Relaxed structures: P4/nmm TaMoN(001) on Im-3m Mo(100)

5 cells of TaMoN(001) on 5 of Mo(100), with [1-20] along [02-1]; the film is strained by +2.5% and +2.5% in the plane and −1.4% along its normal. The learned potential PET-MAD placed the film on the substrate, for up to three pairs of terminations. DFT then relaxed up to 6 Å on each side of the interface, with the rest of the substrate held and the rest of the film rigid, and the same atoms of each slab alone.

The interface (60 Mo, 20 N and 20 Ta atoms), relaxed in r2SCAN+rVV10:
100
Lattice="3.1488 6.2976 0 -6.2976 3.1488 0 0 0 40.32" pbc="T T F"
Mo -1.565 1.579 7.036
Mo -4.713 4.728 7.036
Mo -1.565 4.728 7.036
Mo 1.584 4.728 7.036
Mo -1.565 7.877 7.036
Mo -6.295 3.149 8.388
Mo -3.146 3.149 8.388
Mo 0.003 3.149 8.388
Mo -3.146 6.298 8.388
Mo 0.003 6.298 8.388
Mo -1.572 1.576 10.048
Mo -4.721 4.724 10.048
Mo -1.572 4.724 10.048
Mo 1.577 4.724 10.048
Mo -1.572 7.873 10.048
Mo 0 0 11.581
Mo -3.149 3.149 11.581
Mo 0 3.149 11.581
Mo -3.149 6.298 11.581
Mo 0 6.298 11.581
Mo -1.585 1.575 13.2
Mo -4.716 4.721 13.2
Mo -1.577 4.714 13.2
Mo 1.573 4.723 13.162
Mo -1.575 7.88 13.201
Mo -0.007 0.006 14.713
Mo -3.151 3.148 14.676
Mo 0.003 3.139 14.712
Mo -3.143 6.301 14.713
Mo -0.01 6.291 14.712
Mo -1.619 1.603 16.35
Mo 1.57 4.72 16.265
Mo -4.686 4.691 16.352
Mo -1.608 4.681 16.35
Mo -1.548 7.911 16.351
Mo 0.336 3.035 17.834
Mo -3.153 3.147 17.779
Mo -0.114 5.952 17.834
Mo 2.798 6.404 17.833
Mo -3.044 6.638 17.833
N 1.224 2.536 19.897
N -3.165 3.14 19.92
N -0.621 5.049 19.896
N 1.893 6.894 19.894
N -2.56 7.529 19.896
Ta 1.558 4.716 20.142
Ta -1.024 2.74 20.199
Ta -5.303 3.539 20.201
Ta -2.767 5.28 20.2
Ta -0.418 7.299 20.2
Mo 1.233 2.53 22.055
Mo -3.165 3.14 22.089
Mo -0.627 5.039 22.053
Mo 1.881 6.9 22.053
Mo -2.555 7.54 22.054
Mo -0.955 2.829 23.526
Mo -5.378 3.452 23.527
Mo 1.557 4.715 23.523
Mo -2.854 5.351 23.527
Mo -0.329 7.227 23.527
Ta 1.242 2.51 25.355
Ta -3.166 3.14 25.355
Ta -0.647 5.029 25.355
Ta 1.872 6.918 25.355
Ta -2.537 7.548 25.355
N -0.964 2.824 25.688
N -5.372 3.454 25.688
N 1.555 4.713 25.688
N -2.853 5.343 25.688
N -0.334 7.232 25.688
N 1.24 2.509 27.575
N -3.168 3.139 27.575
N -0.649 5.028 27.575
N 1.87 6.917 27.575
N -2.538 7.547 27.575
Ta -0.963 2.824 27.91
Ta -5.371 3.454 27.91
Ta 1.556 4.713 27.91
Ta -2.852 5.343 27.91
Ta -0.333 7.232 27.91
Mo 1.235 2.503 29.731
Mo -3.174 3.133 29.731
Mo -0.655 5.022 29.731
Mo 1.864 6.911 29.731
Mo -2.544 7.541 29.731
Mo -0.967 2.818 31.188
Mo -5.375 3.448 31.188
Mo 1.552 4.707 31.188
Mo -2.856 5.337 31.188
Mo -0.337 7.226 31.188
Ta 1.24 2.505 32.982
Ta -3.169 3.135 32.982
Ta -0.65 5.024 32.982
Ta 1.869 6.914 32.982
Ta -2.539 7.543 32.982
N -0.966 2.818 33.349
N -5.374 3.448 33.349
N 1.553 4.708 33.349
N -2.855 5.337 33.349
N -0.336 7.227 33.349

The strained slab of P4/nmm TaMoN(001) alone (20 Mo, 20 N and 20 Ta atoms), relaxed in r2SCAN+rVV10:
60
Lattice="3.1488 6.2976 0 -6.2976 3.1488 0 0 0 26.88" pbc="T T F"
N 1.229 2.507 6.676
N -3.179 3.137 6.676
N -0.66 5.026 6.676
N 1.859 6.916 6.676
N -2.55 7.546 6.676
Ta -0.975 2.822 7.057
Ta -5.383 3.452 7.057
Ta 1.544 4.712 7.057
Ta -2.864 5.342 7.057
Ta -0.345 7.231 7.057
Mo 1.229 2.507 8.849
Mo -3.179 3.137 8.849
Mo -0.66 5.026 8.849
Mo 1.859 6.916 8.849
Mo -2.55 7.545 8.849
Mo -0.975 2.822 10.33
Mo -5.384 3.452 10.33
Mo 1.544 4.711 10.33
Mo -2.865 5.341 10.33
Mo -0.346 7.23 10.33
Ta 1.229 2.507 12.163
Ta -3.179 3.137 12.163
Ta -0.661 5.027 12.163
Ta 1.859 6.916 12.163
Ta -2.55 7.546 12.163
N -0.977 2.821 12.496
N -5.385 3.451 12.496
N 1.542 4.711 12.496
N -2.866 5.34 12.496
N -0.347 7.23 12.496
N 1.227 2.506 14.383
N -3.181 3.136 14.383
N -0.662 5.025 14.383
N 1.857 6.915 14.383
N -2.551 7.544 14.383
Ta -0.976 2.821 14.718
Ta -5.384 3.451 14.718
Ta 1.543 4.711 14.718
Ta -2.865 5.34 14.718
Ta -0.346 7.23 14.718
Mo 1.221 2.5 16.539
Mo -3.187 3.13 16.539
Mo -0.668 5.019 16.539
Mo 1.851 6.909 16.539
Mo -2.557 7.538 16.539
Mo -0.98 2.815 17.996
Mo -5.389 3.445 17.996
Mo 1.539 4.705 17.996
Mo -2.869 5.334 17.996
Mo -0.35 7.224 17.996
Ta 1.226 2.502 19.79
Ta -3.182 3.132 19.79
Ta -0.663 5.021 19.79
Ta 1.856 6.911 19.79
Ta -2.552 7.54 19.79
N -0.979 2.816 20.157
N -5.387 3.445 20.157
N 1.54 4.705 20.157
N -2.868 5.335 20.157
N -0.349 7.224 20.157
